Relaxed structures: amorphous Si90B10 oxynitride with 27% N

A learned potential made each cell by melting and quenching, and DFT then relaxed it at 0 K.

A cell of the glass, with its volume free (B4N18O47Si34), relaxed in r2SCAN+rVV10:
103
Lattice="11.2203 0 0 0 11.2203 0 0 0 11.2203" pbc="T T T"
O 0.842 6.125 0.124
Si 3.779 2.134 0.373
Si 7.82 3.635 0.569
N 4.552 0.67 0.695
Si 11.135 9.017 1.106
Si 10.209 0.627 1.381
B 0.644 6.622 1.392
N 3.808 9.63 1.393
O 7.078 2.49 1.477
O 8.645 4.704 1.476
O 3.437 3.009 1.649
O 9.665 8.515 1.618
O 11.185 10.556 1.588
O 8.626 0.353 1.722
N 1.212 8.016 1.697
Si 2.873 8.3 2.071
O 10.987 5.989 2.198
Si 4.432 11.174 2.237
Si 7.4 1.209 2.439
O 10.572 1.837 2.39
Si 9.503 5.47 2.631
N 6.09 0.101 2.806
O 7.252 8.876 2.945
Si 8.789 8.332 2.962
Si 3.045 2.464 3.088
N 3.476 7.243 3.109
O 8.66 6.739 3.166
N 3.275 0.737 3.265
O 1.512 2.807 3.409
Si 0.211 1.912 3.757
Si 6.482 10.009 3.835
O 7.906 1.84 3.864
O 9.732 4.525 3.894
O 4 3.294 4.011
O 0.687 0.385 4.09
O 9.591 9.124 4.157
O 5.072 9.617 4.516
Si 2.23 0.233 4.559
Si 3.18 6.642 4.619
O 1.652 6.06 4.948
O 6.346 3.693 4.95
O 7.481 10.375 5.034
O 10.778 2.574 5.062
O 2.602 9.996 5.087
Si 7.454 2.566 5.251
Si 4.777 3.91 5.251
Si 9.986 3.966 5.384
N 4.248 5.487 5.393
Si 8.866 9.693 5.496
Si 3.976 9.38 5.709
O 2.337 1.217 5.83
N 3.632 7.777 5.893
O 8.612 3.416 6.006
O 6.976 1.419 6.281
O 1.684 3.713 6.26
Si 1.191 5.253 6.281
O 9.639 10.869 6.314
O 6.241 6.837 6.427
O 8.522 8.372 6.38
N 10.698 5.141 6.463
N 4.286 2.99 6.566
Si 4.653 6.615 6.601
Si 2.651 2.52 6.701
O 4.467 10.048 7.133
Si 7.529 7.39 7.201
O 1.793 5.921 7.621
O 8.395 6.12 7.667
Si 6.945 1.137 7.878
Si 9.425 11.056 7.931
Si 9.899 5.602 7.98
O 4.079 6.475 8.143
Si 4.55 2.592 8.178
N 7.737 10.892 8.333
N 5.353 1.088 8.413
N 2.849 2.138 8.367
B 2.726 6.56 8.387
O 6.858 8.249 8.378
O 7.618 2.473 8.517
O 10.204 9.741 8.468
Si 4.664 10.739 8.602
N 9.92 1.303 8.742
O 5.417 3.881 8.767
O 9.764 4.16 8.754
N 10.54 6.918 8.987
Si 9.058 2.756 9.173
O 0.83 0.429 9.323
Si 7.167 9.537 9.308
Si 2.307 0.994 9.517
O 2.212 7.254 9.46
Si 9.946 8.548 9.533
N 3.315 10.831 9.651
B 10.866 0.909 9.767
N 5.605 9.951 9.913
B 5.664 3.812 10.116
Si 0.694 7.151 10.072
O 8.465 8.939 10.155
O 4.719 3.058 10.723
N 11.21 8.627 10.67
O 8.851 2.902 10.783
O 6.71 4.352 10.814
O 2.346 1.816 10.915
Si 4.307 10.423 11.034
O 10.54 1.003 11.077

A cell of the glass, with its volume free (B3N17O47Si34), relaxed in r2SCAN+rVV10:
101
Lattice="11.4115 0 0 0 11.4115 0 0 0 11.4115" pbc="T T T"
Si 4.342 2.094 0.027
O 2.99 3.042 0.015
N 7.427 0.333 0.306
B 11.055 2.062 0.324
O 2.772 5.645 0.273
O 0.573 4.417 0.361
N 5.774 2.902 0.593
Si 2.146 4.238 0.738
Si 10.764 5.46 0.665
Si 4.038 6.555 0.656
O 5.334 5.617 0.782
Si 6.75 10.224 0.911
Si 2.896 10.895 1.092
O 1.344 11.368 1.129
N 4.046 0.792 1.188
Si 7.065 1.812 1.152
O 8.442 2.669 1.333
N 7.867 9.052 1.262
O 11.262 6.79 1.43
O 9.628 4.704 1.526
O 11.313 2.057 1.603
Si 5.78 4.311 1.618
B 8.47 4.003 1.659
O 3.723 7.344 2.018
O 7.314 4.6 2.089
B 8.418 8.263 2.095
O 5.832 10.51 2.241
Si 0.6 0.768 2.317
O 2.264 4.028 2.34
O 3.086 9.909 2.382
Si 5.087 0.501 2.607
O 6.383 1.493 2.619
O 4.8 4.233 2.929
Si 10.791 7.322 2.865
O 11.338 8.841 3.029
N 9.042 7.499 3.071
Si 3.519 8.523 3.092
O 10.843 11.392 3.08
O 1.701 1.275 3.335
Si 3.311 4.179 3.577
O 4.893 8.72 3.893
O 4.166 0.591 3.963
N 0.139 6.283 3.974
Si 10.9 10.06 4.005
O 2.364 8.032 4.12
O 2.872 5.505 4.399
Si 2.816 1.375 4.485
O 3.193 2.938 4.603
Si 1.723 6.632 4.589
Si 8.702 8.104 4.721
N 9.385 9.724 4.666
O 6.781 0.058 5.07
O 0.67 10.216 5.101
Si 5.583 8.329 5.29
N 7.224 8.824 5.326
O 7.508 2.633 5.424
O 5.697 6.693 5.371
Si 7.996 10.381 5.424
Si 10.859 6.007 5.543
N 9.385 6.962 5.72
O 2.104 0.839 5.849
Si 7.304 1.181 6.179
N 1.045 6.625 6.184
O 5.187 4.271 6.362
Si 1.19 10.997 6.415
N 10.336 4.731 6.452
Si 6.632 3.463 6.555
Si 5.908 5.728 6.644
N 4.522 8.776 6.554
N 8.544 0.062 6.657
Si 8.988 5.654 6.85
N 7.42 4.976 6.873
O 2.268 10.14 7.269
N 6.332 1.992 7.415
O 11.279 11.181 7.355
Si 3.876 10.077 7.533
O 4.479 0.147 7.652
Si 1.457 6.489 7.741
Si 9.793 0.288 7.808
O 9.942 1.892 7.938
O 5.423 6.555 7.967
Si 4.332 7.739 7.951
O 2.914 6.885 8.163
O 9.183 6.422 8.324
Si 5.473 1.059 8.584
O 0.437 6.039 8.844
N 4.224 9.128 8.915
O 6.623 0.086 9.181
Si 10.256 5.663 9.229
O 9.908 4.114 9.256
O 9.202 11.157 9.278
Si 9.787 2.54 9.415
O 4.625 1.662 9.86
O 8.262 2.107 9.907
Si 7.937 0.505 10.047
N 10.907 1.944 10.478
Si 4.354 9.169 10.575
O 10.14 6.124 10.756
O 4.255 7.59 10.885
O 5.738 9.717 11.156
O 3.111 10.031 11.162

A cell of the glass, with its volume free (B4N16O44Si31), relaxed in r2SCAN+rVV10:
95
Lattice="10.9112 0 0 0 10.9112 0 0 0 10.9112" pbc="T T T"
O 0.719 7.21 0.047
Si 7.865 0.356 0.111
Si 5.677 2.699 0.122
N 6.729 7.193 0.362
O 6.168 4.22 0.53
Si 0.013 8.629 0.471
N 2.349 2.558 0.565
Si 0.618 2.852 0.576
O 9.353 8.283 0.612
O 6.999 9.989 0.561
Si 0.873 5.752 0.703
Si 5.849 8.766 0.721
O 2.503 5.512 0.761
O 8.976 0.768 1.23
O 4.776 1.867 1.219
Si 6.275 5.759 1.165
B 3.593 5.834 1.304
O 2.429 0.228 1.716
Si 3.249 1.637 1.765
N 4.728 6.147 1.843
O 0.68 9.053 1.866
N 10.692 2.937 2.125
O 0.312 5.645 2.206
N 5.298 8.623 2.29
O 7.235 5.68 2.449
Si 9.786 1.463 2.476
Si 1.303 10.356 2.588
B 4.895 7.461 2.809
O 0.043 0.415 2.963
Si 10.655 4.399 3.117
O 3.473 1.893 3.378
B 7.151 2.4 3.479
N 6.228 1.268 3.638
N 8.552 1.827 3.569
O 9.206 4.816 3.697
O 2.143 9.732 3.811
Si 7.629 5.052 3.856
O 4.659 6.991 4.108
N 6.818 3.614 4.173
Si 4.665 1.423 4.399
N 0.695 4.485 4.541
Si 7.635 0.759 4.55
O 1.898 7.088 4.562
O 8.175 10.208 4.732
Si 1.854 8.684 4.99
O 7.101 6.054 5.083
O 4.393 0.041 5.204
Si 1.16 5.923 5.432
Si 5.597 7.14 5.391
O 6.236 8.624 5.376
O 0.39 9.175 5.512
O 4.852 2.534 5.609
Si 6.436 2.898 5.762
O 8.843 8.062 5.808
Si 7.663 9.154 5.849
O 7.324 1.514 5.983
Si 0.412 3.718 6.076
O 3.028 8.892 6.095
O 0.88 2.205 6.289
O 9.719 3.769 6.462
N 0.181 6.853 6.528
Si 10.303 8.319 6.469
Si 3.66 10.331 6.494
Si 6.747 5.622 6.849
N 1.345 4.903 6.899
N 5.355 6.467 6.874
O 2.478 0.382 6.975
N 6.938 3.902 7.001
O 7.585 9.84 7.318
Si 8.567 4.184 7.513
B 0.445 5.874 7.524
Si 1.449 1.428 7.583
O 8.221 5.818 7.571
O 4.577 10.132 7.824
O 10.047 9.122 7.856
O 0.254 0.649 8.319
Si 8.609 9.531 8.543
O 2.147 2.453 8.661
O 10.705 5.857 8.697
O 9.099 3.749 8.997
O 8.104 8.185 9.262
Si 4.303 10.171 9.412
N 8.847 10.86 9.625
Si 10.533 0.31 9.765
O 3.434 0.552 9.815
O 4.587 2.889 9.815
Si 9.939 4.923 9.758
Si 3.119 2.17 9.924
N 4.747 9.049 10.408
O 0.326 9.867 10.373
O 8.923 5.885 10.567
O 10.876 1.629 10.653
O 6.925 1.699 10.725
Si 8.278 7.389 10.654
N 0.288 4.388 10.766

A cell of the glass, with its volume free (B4N18O47Si34), relaxed in r2SCAN+rVV10:
103
Lattice="11.3037 0 0 0 11.3037 0 0 0 11.3037" pbc="T T T"
O 1.046 1.139 0.21
O 5.517 0.512 0.333
Si 10.336 4.34 0.253
Si 9.764 10.036 0.421
O 9.894 0.304 0.642
O 10.232 2.771 0.552
Si 2.291 2.092 0.661
Si 1.855 4.478 0.749
O 2.498 8.118 0.749
Si 10.963 1.434 1.07
O 7.956 7.562 1.155
O 3.339 1.228 1.484
O 1.415 3.148 1.581
O 9.902 5.089 1.629
O 0.174 7.197 1.644
Si 4.965 1.167 1.68
N 5.607 2.682 1.89
Si 1.766 7.289 1.938
O 9.576 9.362 1.876
N 2.286 5.602 1.983
B 6.189 3.775 2.167
Si 8.549 8.25 2.545
Si 10.588 6.205 2.589
O 11.227 1.379 2.699
O 6.774 4.85 2.682
O 5.191 0.023 2.831
O 9.449 7.083 3.277
O 1.903 7.971 3.401
Si 1.812 4.945 3.573
O 0.282 5.542 3.71
N 7.481 8.773 3.677
Si 0.391 2.205 4.033
N 1.731 3.308 3.975
O 2.902 10.251 3.999
Si 4.265 11.117 4.128
O 7.739 3.089 4.192
Si 7.003 4.535 4.304
O 3.816 1.318 4.47
O 10.376 2.935 4.638
O 2.926 5.486 4.645
Si 2.228 8.934 4.667
O 5.498 4.582 4.876
Si 2.632 2.282 5.009
O 8.875 0.895 5.205
O 1.254 1.331 5.175
Si 8.909 2.52 5.168
O 7.939 5.435 5.322
Si 7.339 8.85 5.253
O 5.147 10.342 5.295
Si 4.064 4.815 5.618
N 3.422 8.208 5.643
O 0.958 9.255 5.653
N 3.557 3.244 6.108
N 6.179 8.006 6.177
O 8.209 9.832 6.202
Si 4.778 9.065 6.255
B 3.168 7.078 6.505
Si 9.047 11.203 6.482
N 8.5 3.191 6.711
N 4.243 6.098 6.758
O 10.59 10.883 6.796
O 6.078 1.922 6.892
Si 8.122 4.852 6.877
Si 0.502 9.854 7.117
O 3.651 0.865 7.178
Si 4.489 2.259 7.193
Si 5.797 6.642 7.257
O 2.044 7.008 7.306
N 6.589 5.14 7.618
O 8.423 0.76 7.713
Si 7.528 2.112 7.672
O 9.134 5.706 7.846
N 4.364 9.542 7.867
O 1.778 10.546 7.88
Si 3.341 10.908 8.148
O 11.166 8.817 8.2
N 4.557 3.13 8.624
O 5.788 7.472 8.642
Si 5.997 4.089 8.892
Si 2.286 6.658 8.885
O 7.217 2.993 9.03
O 2.614 5.091 9.088
Si 4.722 8.502 9.249
N 6.687 11.146 9.392
Si 9.007 5.974 9.459
O 3.798 0.097 9.646
Si 3.733 4.101 9.752
N 3.449 7.571 9.775
Si 11.12 8.296 9.76
N 1.189 7.358 10.011
B 7.564 10.411 10.01
O 5.196 4.864 10.108
O 7.562 6.517 10.096
N 9.759 7.36 10.073
O 9.422 4.629 10.257
Si 5.277 10.996 10.299
O 5.143 9.37 10.546
B 2.388 7.809 10.724
N 8.354 9.561 10.742
Si 8.278 7.785 10.891
O 11.041 9.517 10.851
N 2.93 3.464 11.093
O 0.538 4.859 11.187

A cell of the glass, with its volume free (B3N17O47Si34), relaxed in r2SCAN+rVV10:
101
Lattice="10.749 0 0 0 10.749 0 0 0 10.749" pbc="T T T"
N 9.801 2.878 0.122
N 2.032 7.848 0.294
Si 6.492 2.429 0.409
O 0.109 5.644 0.392
O 4.632 7.557 0.405
Si 6.213 7.952 0.355
O 5.381 1.235 0.545
Si 0.425 7.23 0.596
O 1.382 1.15 0.753
B 9.7 0.134 1.228
Si 3.324 7.275 1.306
O 2.895 5.711 1.352
Si 8.964 2.69 1.585
O 7.372 2.932 1.679
O 7.016 7.723 1.699
O 9.057 1.125 1.933
N 10.698 10.184 1.988
O 0.117 7.482 2.157
Si 1.116 0.678 2.366
O 9.777 3.749 2.533
B 2.951 5.05 2.542
O 2.666 0.416 2.687
O 1.858 4.178 2.716
O 3.615 7.788 2.82
Si 10.358 8.806 2.97
Si 7.552 7.376 3.248
Si 0.55 3.577 3.412
N 4.063 5.316 3.436
N 8.165 5.856 3.383
O 8.801 8.549 3.365
N 0.645 1.873 3.642
O 4.301 2.551 3.574
Si 3.565 1.118 3.84
Si 8.909 4.581 3.927
Si 4.488 6.96 4.01
O 0.774 9.218 4.052
O 4.607 10.67 4.067
N 6.12 7.54 4.227
Si 4.393 3.976 4.47
O 8.26 3.191 4.566
N 10.513 4.52 4.618
O 6.802 0.994 4.651
O 2.662 1.217 5.189
O 2.931 3.9 5.189
Si 5.578 0.16 5.309
Si 1.121 1.613 5.396
Si 7.782 1.953 5.489
N 5.587 4.306 5.527
N 4.173 7.32 5.676
Si 0.71 9.33 5.657
O 10.168 8.399 5.901
O 8.903 0.89 5.967
B 10.484 4.036 5.955
Si 5.948 7.963 5.968
O 5.845 9.597 6.121
O 7.669 7.974 6.243
N 0.524 0.21 6.255
N 0.802 3.104 6.317
O 1.951 8.62 6.327
O 4.896 1.165 6.428
Si 2.15 4.279 6.492
O 2.003 5.906 6.728
O 9.526 4.487 6.82
Si 2.862 7.357 6.753
Si 6.345 4.014 6.899
N 7.129 2.467 6.988
Si 9.025 8.227 7.01
Si 9.831 0.394 7.177
O 5.678 7.595 7.616
Si 5.754 1.683 7.677
O 2.907 3.713 7.788
N 7.09 5.269 7.781
Si 8.782 5.402 7.922
O 9.342 6.915 7.91
N 9.442 9.639 8.031
O 5.27 3.193 8.272
O 9.767 1.536 8.364
O 2.964 7.859 8.4
Si 6.098 6.43 8.59
O 5.586 0.568 8.812
O 1.992 1.573 9.049
Si 2.187 3.175 9.108
O 4.759 5.591 9.074
O 0.852 4.005 9.299
O 9.105 4.857 9.391
O 1.143 9.863 9.523
Si 4.72 4.082 9.594
Si 10.143 9.536 9.598
Si 2.592 8.734 9.692
Si 9.144 1.62 9.851
O 6.837 7.046 9.905
O 7.543 1.9 10.002
Si 2.034 0.453 10.195
O 3.344 3.495 10.203
Si 10.36 4.389 10.248
N 3.458 10.208 10.173
Si 5.14 10.716 10.257
O 10.184 8.114 10.357
N 9.522 0.066 10.553
O 5.816 3.821 10.726
O 6.149 9.525 10.653

A cell of the glass, with its volume free (B4N16O44Si31), relaxed in r2SCAN+rVV10:
95
Lattice="10.5953 0 0 0 10.5953 0 0 0 10.5953" pbc="T T T"
O 6.859 8.001 0.116
Si 3.532 8.461 0.538
O 3.667 2.212 0.616
O 9.675 8.959 0.56
Si 9.856 5.726 0.76
O 2.185 9.333 0.779
O 2.969 4.729 0.894
O 4.775 9.247 1.17
O 5.654 3.637 1.398
N 0.559 6.709 1.399
O 3.27 7.162 1.436
Si 3.995 3.557 1.465
Si 6.164 8.481 1.481
O 8.35 3.039 1.667
Si 2.189 6.011 1.694
Si 10.322 8.192 1.86
O 10.327 1.308 1.984
O 8.794 5.462 1.996
B 1.879 9.814 2.023
Si 6.828 2.909 2.275
O 5.829 7.143 2.319
O 6.674 1.309 2.415
O 0.29 3.917 2.411
Si 9.736 2.753 2.45
O 6.991 9.401 2.468
N 0.628 9.409 2.62
O 2.726 0.049 2.713
O 9.115 7.761 2.9
O 3.684 3.544 3.073
Si 10.377 0.177 3.189
Si 7.272 0.118 3.333
N 2.279 5.534 3.357
Si 8.721 6.248 3.443
B 3.579 4.834 3.625
O 8.858 10.561 3.641
O 6.81 3.465 3.798
Si 0.819 4.733 3.767
Si 5.684 6.848 3.895
O 9.501 2.585 4.071
N 4.772 5.412 4.188
Si 2.418 0.221 4.323
N 0.799 0.763 4.44
N 10.082 5.677 4.361
N 7.212 6.087 4.354
O 5.122 8.138 4.708
O 6.579 0.279 4.768
Si 6.233 4.622 4.76
O 1.187 3.561 4.857
Si 0.22 2.246 5.005
O 2.76 9.355 4.993
O 3.353 1.326 5.055
Si 4.094 8.824 5.773
Si 10.109 5.962 6.043
N 5.823 3.942 6.303
Si 6.468 10.443 6.332
O 9.301 7.314 6.404
O 7.288 9.04 6.447
O 10.385 2.191 6.534
O 1.085 5.944 6.476
Si 3.721 0.998 6.631
N 4.768 10.2 6.572
B 4.394 3.711 6.744
O 3.336 4.56 6.748
O 9.423 4.692 6.822
O 3.738 7.712 6.901
O 2.244 0.618 7.249
Si 8.155 8.014 7.317
N 7.018 1.08 7.366
N 4.43 2.366 7.354
Si 6.188 2.601 7.397
Si 10.192 3.455 7.519
Si 2.015 5.119 7.545
O 7.239 6.905 8.166
N 1.048 3.947 8.323
Si 3.002 7.721 8.338
O 1.826 8.835 8.341
O 2.487 6.219 8.635
Si 1.782 10.44 8.608
O 9.325 2.783 8.684
N 8.738 8.669 8.781
O 6.731 2.899 8.919
N 0.205 0.129 9.155
Si 7.064 1.246 9.199
O 2.976 0.351 9.61
Si 9.988 1.584 9.584
Si 7.869 7.416 9.61
O 3.915 8.111 9.613
B 0.668 3.738 9.746
Si 9.445 9.812 9.768
N 5.732 0.617 9.948
N 8.544 0.72 9.969
Si 4.245 1.097 10.206
O 8.868 6.34 10.238
O 0.589 2.466 10.284
O 0.138 4.721 10.48
